Relaxed structures from a DFT study of the Σ17 (530)[001] symmetric tilt grain boundary in fcc Ag

They can include metastable forms and reference structures, such as a clean host or a free molecule. Learned potentials proposed many of the starting structures, and made any amorphous part.

One form of the boundary (Ag72), relaxed in r2SCAN:
72
Lattice="4.1051 0 0 0 11.9682 0 0 0 25.97" pbc="T T T"
Ag 3.079 6.7 0.078
Ag 1.026 2.12 0.478
Ag 3.079 9.504 0.907
Ag 1.026 4.924 1.201
Ag 3.079 0.345 1.565
Ag 1.026 7.771 1.811
Ag 3.079 3.184 2.296
Ag 1.026 10.527 2.716
Ag 3.079 5.983 2.88
Ag 1.026 1.456 3.231
Ag 3.079 8.832 3.787
Ag 1.026 4.213 4.099
Ag 3.079 11.589 4.357
Ag 1.026 7.088 4.469
Ag 3.079 2.548 5.244
Ag 3.079 5.377 5.714
Ag 1.026 0.76 5.85
Ag 1.026 9.713 5.787
Ag 1.026 3.729 7.142
Ag 1.026 6.744 7.08
Ag 3.079 11.361 7.216
Ag 3.079 8.532 7.686
Ag 1.026 1.104 8.46
Ag 3.079 5.605 8.573
Ag 1.026 10.198 8.83
Ag 3.079 2.848 9.142
Ag 1.026 7.44 9.699
Ag 3.079 11.967 10.05
Ag 1.026 4.543 10.214
Ag 3.079 9.168 10.633
Ag 1.026 1.787 11.118
Ag 3.079 6.33 11.364
Ag 1.026 10.908 11.729
Ag 3.079 3.52 12.022
Ag 1.026 8.104 12.452
Ag 3.079 0.716 12.851
Ag 1.026 5.268 13.063
Ag 3.079 9.848 13.463
Ag 1.026 2.464 13.892
Ag 3.079 7.045 14.186
Ag 1.026 11.623 14.55
Ag 3.079 4.197 14.796
Ag 1.026 8.785 15.281
Ag 3.079 1.441 15.701
Ag 1.026 5.986 15.865
Ag 3.079 10.512 16.216
Ag 1.026 3.136 16.772
Ag 3.079 7.755 17.084
Ag 1.026 0.379 17.342
Ag 3.079 4.88 17.454
Ag 1.026 9.42 18.229
Ag 1.026 6.591 18.699
Ag 3.079 2.255 18.772
Ag 3.079 11.209 18.835
Ag 3.079 5.225 20.065
Ag 3.079 8.239 20.127
Ag 1.026 0.607 20.201
Ag 1.026 3.436 20.671
Ag 3.079 10.865 21.445
Ag 1.026 6.363 21.558
Ag 3.079 1.771 21.815
Ag 1.026 9.12 22.128
Ag 3.079 4.528 22.684
Ag 1.026 0.001 23.035
Ag 3.079 7.425 23.199
Ag 1.026 2.8 23.618
Ag 3.079 10.181 24.103
Ag 1.026 5.639 24.349
Ag 3.079 1.06 24.714
Ag 1.026 8.448 25.007
Ag 3.079 3.864 25.437
Ag 1.026 11.252 25.836

One form of the boundary (Ag72), relaxed in r2SCAN:
72
Lattice="4.1051 0 0 0 11.9682 0 0 0 25.9697" pbc="T T T"
Ag 1.026 6.329 0.173
Ag 3.079 1.787 0.42
Ag 1.026 9.167 0.904
Ag 3.079 4.543 1.324
Ag 1.026 11.966 1.488
Ag 3.079 7.439 1.839
Ag 1.026 2.847 2.395
Ag 3.079 10.196 2.707
Ag 1.026 5.604 2.965
Ag 3.079 1.103 3.078
Ag 1.026 8.531 3.852
Ag 1.026 11.36 4.322
Ag 3.079 3.728 4.395
Ag 3.079 6.742 4.458
Ag 3.079 0.758 5.688
Ag 1.026 5.376 5.824
Ag 3.079 9.712 5.75
Ag 1.026 2.547 6.294
Ag 3.079 7.087 7.068
Ag 1.026 11.588 7.181
Ag 3.079 4.212 7.438
Ag 1.026 8.831 7.751
Ag 3.079 1.455 8.307
Ag 1.026 5.982 8.658
Ag 3.079 10.527 8.822
Ag 1.026 3.183 9.241
Ag 3.079 7.771 9.726
Ag 1.026 0.345 9.972
Ag 3.079 4.923 10.337
Ag 1.026 9.504 10.63
Ag 3.079 2.12 11.06
Ag 1.026 6.7 11.459
Ag 3.079 11.252 11.671
Ag 1.026 3.864 12.071
Ag 3.079 8.449 12.5
Ag 1.026 1.061 12.794
Ag 3.079 5.639 13.158
Ag 1.026 10.181 13.405
Ag 3.079 2.801 13.889
Ag 1.026 7.425 14.309
Ag 3.079 0.002 14.473
Ag 1.026 4.529 14.824
Ag 3.079 9.121 15.38
Ag 1.026 1.772 15.692
Ag 3.079 6.365 15.949
Ag 1.026 10.866 16.062
Ag 3.079 3.437 16.837
Ag 3.079 0.608 17.307
Ag 1.026 5.226 17.443
Ag 1.026 8.241 17.38
Ag 1.026 2.257 18.735
Ag 1.026 11.21 18.673
Ag 3.079 6.592 18.809
Ag 3.079 9.421 19.279
Ag 1.026 4.882 20.053
Ag 3.079 0.381 20.166
Ag 1.026 7.756 20.423
Ag 3.079 3.137 20.735
Ag 1.026 10.513 21.292
Ag 3.079 5.986 21.643
Ag 1.026 1.441 21.807
Ag 3.079 8.785 22.226
Ag 1.026 4.197 22.711
Ag 3.079 11.623 22.957
Ag 1.026 7.045 23.322
Ag 3.079 2.465 23.615
Ag 1.026 9.848 24.044
Ag 3.079 5.268 24.444
Ag 1.026 0.716 24.656
Ag 3.079 8.104 25.056
Ag 1.026 3.52 25.485
Ag 3.079 10.907 25.779

One form of the boundary (Ag142), relaxed in r2SCAN:
142
Lattice="8.2101 0 0 4.1051 11.9682 0 0 0 25.6852" pbc="T T T"
Ag 5.12 6.859 0.154
Ag 9.246 6.874 0.19
Ag 3.071 2.309 0.445
Ag 7.194 2.314 0.449
Ag 5.121 9.654 0.98
Ag 9.244 9.659 0.984
Ag 3.069 5.094 1.24
Ag 7.195 5.109 1.275
Ag 1.033 0.53 1.542
Ag 5.125 0.546 1.533
Ag 7.177 7.923 1.89
Ag 3.083 7.916 2.008
Ag 5.129 3.363 2.316
Ag 9.24 3.366 2.281
Ag 7.185 10.677 2.734
Ag 11.288 10.717 2.697
Ag 5.082 6.153 2.985
Ag 9.287 6.156 2.998
Ag 3.075 1.633 3.211
Ag 7.189 1.638 3.204
Ag 5.102 8.959 3.852
Ag 9.264 8.959 3.853
Ag 3.078 4.395 4.131
Ag 7.187 4.365 4.132
Ag 5.13 11.781 4.314
Ag 9.238 11.786 4.309
Ag 7.182 7.213 4.532
Ag 3.079 7.264 4.926
Ag 1.049 2.71 5.215
Ag 5.109 2.711 5.23
Ag 11.288 10.055 5.603
Ag 7.185 9.844 5.684
Ag 3.078 0.887 5.828
Ag 7.185 0.968 5.832
Ag 5.107 5.515 5.772
Ag 9.262 5.514 5.774
Ag 3.074 3.722 7.136
Ag 7.19 3.747 7.136
Ag 7.184 6.88 7.136
Ag 4.774 8.278 7.136
Ag 9.594 8.278 7.136
Ag 5.148 11.295 7.136
Ag 9.22 11.3 7.136
Ag 3.078 0.887 8.444
Ag 7.185 0.968 8.439
Ag 5.107 5.515 8.5
Ag 9.262 5.514 8.498
Ag 7.185 9.844 8.588
Ag 11.288 10.055 8.669
Ag 5.109 2.711 9.042
Ag 1.049 2.71 9.057
Ag 3.079 7.264 9.346
Ag 7.182 7.213 9.74
Ag 5.13 11.781 9.958
Ag 9.238 11.786 9.962
Ag 3.078 4.395 10.141
Ag 7.187 4.365 10.139
Ag 5.102 8.959 10.42
Ag 9.264 8.959 10.419
Ag 3.075 1.633 11.06
Ag 7.189 1.638 11.068
Ag 5.082 6.153 11.287
Ag 9.287 6.156 11.274
Ag 7.185 10.677 11.537
Ag 11.288 10.717 11.574
Ag 5.129 3.363 11.955
Ag 9.24 3.366 11.991
Ag 3.083 7.916 12.264
Ag 7.177 7.923 12.381
Ag 1.033 0.53 12.73
Ag 5.125 0.546 12.739
Ag 3.069 5.094 13.032
Ag 7.195 5.109 12.996
Ag 5.121 9.654 13.292
Ag 9.244 9.659 13.288
Ag 3.071 2.309 13.827
Ag 7.194 2.314 13.823
Ag 5.12 6.859 14.118
Ag 9.246 6.874 14.082
Ag 7.19 11.422 14.376
Ag 11.282 11.438 14.385
Ag 5.139 4.045 14.733
Ag 9.233 4.053 14.851
Ag 3.075 8.602 15.124
Ag 7.186 8.605 15.159
Ag 1.028 1.251 15.54
Ag 5.131 1.291 15.577
Ag 3.028 5.812 15.841
Ag 7.233 5.815 15.828
Ag 5.126 10.33 16.047
Ag 9.24 10.335 16.054
Ag 3.051 3.009 16.696
Ag 7.213 3.01 16.695
Ag 5.128 7.603 16.975
Ag 9.237 7.573 16.974
Ag 3.078 0.182 17.152
Ag 7.185 0.187 17.156
Ag 5.133 4.755 17.374
Ag 9.236 4.704 17.769
Ag 7.206 9.257 18.073
Ag 11.266 9.259 18.058
Ag 1.028 1.913 18.446
Ag 5.13 2.124 18.527
Ag 3.053 6.455 18.617
Ag 7.209 6.453 18.615
Ag 5.13 11 18.675
Ag 9.237 11.081 18.671
Ag 3.095 0.669 19.979
Ag 7.167 0.673 19.979
Ag 2.721 3.69 19.979
Ag 7.541 3.69 19.979
Ag 5.131 5.088 19.979
Ag 5.125 8.221 19.979
Ag 9.242 8.246 19.979
Ag 3.053 6.455 21.34
Ag 7.209 6.453 21.342
Ag 5.13 11 21.282
Ag 9.237 11.081 21.286
Ag 5.13 2.124 21.43
Ag 1.028 1.913 21.511
Ag 7.206 9.257 21.884
Ag 11.266 9.259 21.9
Ag 9.236 4.704 22.188
Ag 5.133 4.755 22.583
Ag 3.078 0.182 22.805
Ag 7.185 0.187 22.801
Ag 5.128 7.603 22.982
Ag 9.237 7.573 22.983
Ag 3.051 3.009 23.261
Ag 7.213 3.01 23.262
Ag 5.126 10.33 23.91
Ag 9.24 10.335 23.903
Ag 3.028 5.812 24.116
Ag 7.233 5.815 24.129
Ag 1.028 1.251 24.417
Ag 5.131 1.291 24.38
Ag 3.075 8.602 24.833
Ag 7.186 8.605 24.798
Ag 9.233 4.053 25.106
Ag 5.139 4.045 25.224
Ag 7.19 11.422 25.581
Ag 11.282 11.438 25.572

One form of the boundary (Ag70), relaxed in r2SCAN:
70
Lattice="4.1051 0 0 0 11.9682 0 0 0 25.3079" pbc="T T T"
Ag 3.079 6.535 0.059
Ag 1.026 1.899 0.656
Ag 3.079 9.382 0.753
Ag 1.026 4.7 1.277
Ag 3.079 0.185 1.588
Ag 1.026 7.647 1.676
Ag 3.079 2.923 2.497
Ag 1.026 10.389 2.616
Ag 3.079 5.806 2.802
Ag 1.026 1.252 3.599
Ag 3.079 8.697 3.663
Ag 1.026 4.018 4.16
Ag 1.026 6.938 4.296
Ag 3.079 11.453 4.28
Ag 3.079 2.246 5.601
Ag 3.079 5.369 5.601
Ag 1.026 9.702 5.601
Ag 1.026 6.938 6.906
Ag 3.079 11.453 6.921
Ag 1.026 4.018 7.041
Ag 3.079 8.697 7.538
Ag 1.026 1.252 7.602
Ag 3.079 5.806 8.4
Ag 1.026 10.389 8.585
Ag 3.079 2.923 8.704
Ag 1.026 7.647 9.525
Ag 3.079 0.185 9.614
Ag 1.026 4.7 9.925
Ag 3.079 9.382 10.448
Ag 1.026 1.899 10.545
Ag 3.079 6.535 11.142
Ag 1.026 11.101 11.432
Ag 3.079 3.633 11.579
Ag 1.026 8.335 12.277
Ag 3.079 0.867 12.424
Ag 1.026 5.434 12.713
Ag 3.079 10.069 13.31
Ag 1.026 2.586 13.407
Ag 3.079 7.268 13.931
Ag 1.026 11.784 14.242
Ag 3.079 4.321 14.33
Ag 1.026 9.045 15.151
Ag 3.079 1.579 15.27
Ag 1.026 6.162 15.456
Ag 1.026 3.271 16.317
Ag 3.079 10.716 16.253
Ag 3.079 7.95 16.814
Ag 1.026 0.515 16.934
Ag 3.079 5.03 16.95
Ag 3.079 2.266 18.255
Ag 1.026 6.599 18.255
Ag 1.026 9.722 18.255
Ag 1.026 0.515 19.575
Ag 3.079 5.03 19.56
Ag 3.079 7.95 19.695
Ag 1.026 3.271 20.192
Ag 3.079 10.716 20.256
Ag 1.026 6.162 21.053
Ag 3.079 1.579 21.239
Ag 1.026 9.045 21.358
Ag 3.079 4.321 22.179
Ag 1.026 11.784 22.268
Ag 3.079 7.268 22.579
Ag 1.026 2.586 23.102
Ag 3.079 10.069 23.199
Ag 1.026 5.434 23.796
Ag 3.079 0.867 24.086
Ag 1.026 8.335 24.233
Ag 3.079 3.633 24.931
Ag 1.026 11.101 25.077

One form of the boundary (Ag146), relaxed in r2SCAN:
146
Lattice="8.2101 0 0 4.1051 11.9682 0 0 0 26.4431" pbc="T T T"
Ag 7.167 6.664 0.024
Ag 1.033 2.062 0.515
Ag 5.123 2.057 0.552
Ag 7.186 9.492 0.637
Ag 11.287 9.486 0.749
Ag 5.132 4.864 1.184
Ag 9.235 4.867 1.21
Ag 3.076 0.27 1.578
Ag 7.186 0.319 1.552
Ag 5.08 7.713 1.695
Ag 9.29 7.705 1.691
Ag 3.077 3.14 2.338
Ag 7.185 3.118 2.365
Ag 5.098 10.52 2.604
Ag 9.268 10.527 2.603
Ag 3.084 5.931 2.873
Ag 7.179 5.908 2.871
Ag 7.188 8.745 3.242
Ag 1.058 1.405 3.283
Ag 5.099 1.405 3.294
Ag 3.076 8.81 3.609
Ag 5.139 4.181 4.154
Ag 9.228 4.173 4.163
Ag 5.109 7.083 4.449
Ag 9.259 7.075 4.447
Ag 7.173 11.331 4.392
Ag 11.294 11.614 4.36
Ag 3.088 2.557 5.325
Ag 7.173 2.494 5.4
Ag 3.079 5.414 5.775
Ag 7.183 5.376 5.774
Ag 7.186 8.403 5.849
Ag 4.747 9.728 5.83
Ag 9.628 9.719 5.831
Ag 5.045 0.65 5.884
Ag 1.109 0.683 5.893
Ag 5.116 3.793 7.224
Ag 9.25 3.784 7.22
Ag 5.138 6.859 7.164
Ag 9.229 6.854 7.165
Ag 7.177 11.112 7.276
Ag 11.292 11.493 7.351
Ag 3.077 8.58 7.969
Ag 1.083 1.129 8.506
Ag 5.071 1.126 8.485
Ag 7.186 8.466 8.464
Ag 7.18 5.593 8.664
Ag 3.081 5.65 8.655
Ag 5.092 10.26 9.053
Ag 9.275 10.263 9.054
Ag 7.18 2.842 9.183
Ag 3.08 2.9 9.237
Ag 5.046 7.443 9.912
Ag 9.322 7.435 9.915
Ag 7.183 11.958 10.145
Ag 7.183 0.062 10.166
Ag 5.133 4.572 10.334
Ag 9.232 4.568 10.319
Ag 11.286 9.232 10.9
Ag 7.186 9.234 11.047
Ag 5.119 1.805 11.148
Ag 1.036 1.807 11.185
Ag 7.174 6.377 11.506
Ag 3.089 6.341 11.581
Ag 5.116 10.961 11.945
Ag 9.251 10.975 11.955
Ag 3.07 3.546 12.125
Ag 7.191 3.548 12.101
Ag 5.115 8.149 12.71
Ag 9.254 8.149 12.7
Ag 3.07 0.728 12.966
Ag 7.193 0.746 12.975
Ag 5.148 5.304 13.246
Ag 9.219 5.322 13.202
Ag 11.282 9.906 13.737
Ag 7.192 9.911 13.774
Ag 5.13 2.476 13.859
Ag 1.028 2.482 13.971
Ag 3.08 7.101 14.432
Ag 7.183 7.104 14.405
Ag 5.129 11.649 14.774
Ag 9.239 11.698 14.8
Ag 3.025 4.263 14.913
Ag 7.235 4.255 14.916
Ag 9.238 8.828 15.56
Ag 5.13 8.85 15.586
Ag 3.047 1.441 15.825
Ag 7.217 1.448 15.826
Ag 9.232 6.038 16.094
Ag 5.137 6.06 16.093
Ag 5.127 3.223 16.464
Ag 7.216 10.563 16.516
Ag 11.257 10.563 16.505
Ag 9.24 3.158 16.83
Ag 3.087 7.795 17.384
Ag 7.176 7.787 17.375
Ag 1.021 0.354 17.581
Ag 5.142 0.637 17.613
Ag 3.056 4.894 17.668
Ag 7.207 4.885 17.67
Ag 9.227 9.411 18.546
Ag 5.142 9.474 18.622
Ag 5.132 6.592 18.995
Ag 9.236 6.554 18.997
Ag 2.687 2.249 19.053
Ag 7.568 2.24 19.051
Ag 5.129 3.565 19.071
Ag 7.27 11.318 19.106
Ag 11.206 11.285 19.114
Ag 3.086 5.114 20.387
Ag 7.177 5.109 20.386
Ag 3.065 8.184 20.441
Ag 7.199 8.175 20.446
Ag 5.138 0.856 20.498
Ag 1.023 0.476 20.573
Ag 9.238 3.388 21.19
Ag 5.129 3.502 21.685
Ag 7.244 10.842 21.707
Ag 11.233 10.839 21.727
Ag 9.234 6.318 21.876
Ag 5.135 6.375 21.885
Ag 3.04 1.705 22.275
Ag 7.223 1.708 22.275
Ag 5.135 9.126 22.404
Ag 9.236 9.068 22.459
Ag 2.993 4.533 23.137
Ag 7.269 4.525 23.134
Ag 5.132 0.01 23.367
Ag 5.132 11.906 23.388
Ag 3.083 7.401 23.54
Ag 7.182 7.397 23.556
Ag 1.029 2.737 24.121
Ag 5.129 2.734 24.269
Ag 7.196 10.163 24.369
Ag 11.279 10.162 24.407
Ag 5.141 5.591 24.728
Ag 9.226 5.627 24.802
Ag 3.065 0.993 25.177
Ag 7.199 1.007 25.166
Ag 5.125 8.42 25.323
Ag 9.246 8.422 25.347
Ag 3.061 3.819 25.922
Ag 7.2 3.819 25.931
Ag 5.122 11.222 26.197
Ag 9.246 11.24 26.187
Ag 3.097 6.647 26.424

The cleaved cell (Ag72), relaxed in r2SCAN:
72
Lattice="4.1051 0 0 0 11.9682 0 0 0 38.97" pbc="T T F"
Ag 1.028 6.701 6.998
Ag 3.08 11.287 7.342
Ag 1.028 3.878 7.602
Ag 3.08 8.456 7.899
Ag 1.028 1.068 8.225
Ag 3.08 5.617 8.56
Ag 1.028 10.192 8.899
Ag 3.08 2.784 9.221
Ag 1.028 7.411 9.689
Ag 3.08 0.012 10.035
Ag 1.028 4.57 10.338
Ag 3.08 9.165 10.713
Ag 1.028 1.757 11.056
Ag 3.08 6.327 11.407
Ag 1.028 10.909 11.766
Ag 3.08 3.497 12.067
Ag 1.028 8.096 12.478
Ag 3.08 0.709 12.839
Ag 1.028 5.272 13.13
Ag 3.08 9.85 13.512
Ag 1.028 2.457 13.892
Ag 3.08 7.055 14.229
Ag 1.028 11.634 14.577
Ag 3.08 4.201 14.834
Ag 1.028 8.802 15.315
Ag 3.08 1.453 15.713
Ag 1.028 6.005 15.917
Ag 3.08 10.532 16.263
Ag 1.028 3.154 16.796
Ag 3.08 7.776 17.126
Ag 1.028 0.403 17.368
Ag 3.08 4.898 17.493
Ag 1.028 9.446 18.253
Ag 1.028 6.62 18.734
Ag 3.08 2.274 18.789
Ag 3.08 11.239 18.87
Ag 3.08 5.255 20.1
Ag 1.028 0.635 20.236
Ag 3.08 8.258 20.181
Ag 1.028 3.461 20.717
Ag 3.08 10.883 21.477
Ag 1.028 6.388 21.602
Ag 3.08 1.792 21.844
Ag 1.028 9.138 22.174
Ag 3.08 4.548 22.707
Ag 1.028 0.021 23.053
Ag 3.08 7.437 23.257
Ag 1.028 2.817 23.655
Ag 3.08 10.185 24.136
Ag 1.028 5.65 24.393
Ag 3.08 1.071 24.741
Ag 1.028 8.441 25.078
Ag 3.08 3.866 25.458
Ag 1.028 11.256 25.84
Ag 3.08 6.693 26.131
Ag 1.028 2.112 26.492
Ag 3.08 9.482 26.903
Ag 1.028 4.925 27.204
Ag 3.08 0.343 27.563
Ag 1.028 7.741 27.914
Ag 3.08 3.181 28.257
Ag 1.028 10.554 28.632
Ag 3.08 5.996 28.935
Ag 1.028 1.427 29.281
Ag 3.08 8.768 29.749
Ag 1.028 4.208 30.071
Ag 3.08 11.601 30.41
Ag 1.028 7.052 30.745
Ag 3.08 2.472 31.071
Ag 1.028 9.862 31.368
Ag 3.08 5.303 31.628
Ag 1.028 0.717 31.972

The cleaved cell (Ag72), relaxed in r2SCAN:
72
Lattice="4.1051 0 0 0 11.9682 0 0 0 38.97" pbc="T T F"
Ag 1.028 6.692 6.497
Ag 1.028 3.867 7.106
Ag 3.08 8.436 7.447
Ag 1.028 1.058 7.778
Ag 3.08 5.598 8.059
Ag 1.028 10.207 8.368
Ag 3.08 2.78 8.73
Ag 1.028 7.413 9.182
Ag 3.08 11.926 9.398
Ag 1.028 4.571 9.845
Ag 3.08 9.169 10.197
Ag 1.028 1.736 10.536
Ag 3.08 6.333 10.906
Ag 1.028 10.912 11.221
Ag 3.08 3.489 11.564
Ag 1.028 8.093 11.972
Ag 3.08 0.691 12.29
Ag 1.028 5.268 12.635
Ag 3.08 9.846 12.984
Ag 1.028 2.445 13.366
Ag 3.08 7.049 13.728
Ag 1.028 11.624 14.049
Ag 3.08 4.192 14.331
Ag 1.028 8.795 14.809
Ag 3.08 1.436 15.175
Ag 1.028 6.001 15.422
Ag 3.08 10.527 15.735
Ag 1.028 3.143 16.275
Ag 3.08 7.772 16.627
Ag 1.028 0.398 16.85
Ag 3.08 4.889 16.997
Ag 1.028 9.439 17.743
Ag 1.028 6.62 18.241
Ag 3.08 2.259 18.267
Ag 3.08 11.227 18.352
Ag 3.08 5.263 19.6
Ag 1.028 0.634 19.715
Ag 3.08 8.263 19.679
Ag 1.028 3.462 20.194
Ag 3.08 10.887 20.964
Ag 1.028 6.393 21.111
Ag 3.08 1.801 21.329
Ag 1.028 9.144 21.674
Ag 3.08 4.562 22.212
Ag 1.028 0.033 22.537
Ag 3.08 7.445 22.768
Ag 1.028 2.832 23.137
Ag 3.08 10.193 23.625
Ag 1.028 5.663 23.905
Ag 3.08 1.085 24.227
Ag 1.028 8.452 24.594
Ag 3.08 3.885 24.962
Ag 1.028 11.271 25.322
Ag 3.08 6.708 25.652
Ag 1.028 2.136 25.973
Ag 3.08 9.496 26.401
Ag 1.028 4.942 26.727
Ag 3.08 0.368 27.037
Ag 1.028 7.757 27.438
Ag 3.08 3.204 27.765
Ag 1.028 10.562 28.122
Ag 3.08 6.011 28.463
Ag 1.028 1.464 28.771
Ag 3.08 8.794 29.274
Ag 1.028 4.221 29.604
Ag 3.08 11.656 29.799
Ag 1.028 7.067 30.268
Ag 3.08 2.488 30.594
Ag 1.028 9.86 30.94
Ag 3.08 5.319 31.164
Ag 1.028 0.742 31.524
Ag 3.08 11.049 32.473
